Relaxed surfaces of HgCdTe2 (P-4m2)

Miller indices refer to the conventional cell with roughly a = 4.7 Å, c = 6.6 Å. A slab's termination, or an adsorbate's site, needn't be the most stable one. Unless it was free, the lattice is the bulk crystal's, which may come from another functional.

A (001) slab (2 Cd, 2 Hg and 4 Te atoms), relaxed in r2SCAN+rVV10 with the first 4 atoms held:
8
Lattice="4.6147 0 0 0 4.6147 0 0 0 25.7671" pbc="T T F"
Te 2.307 0 10.432
Hg 0 0 12.066
Te 0 2.307 13.701
Cd 2.307 2.307 15.322
Te 0 2.307 7.17
Cd 2.307 2.307 8.717
Te 2.307 0 16.993
Hg 0 0 18.674
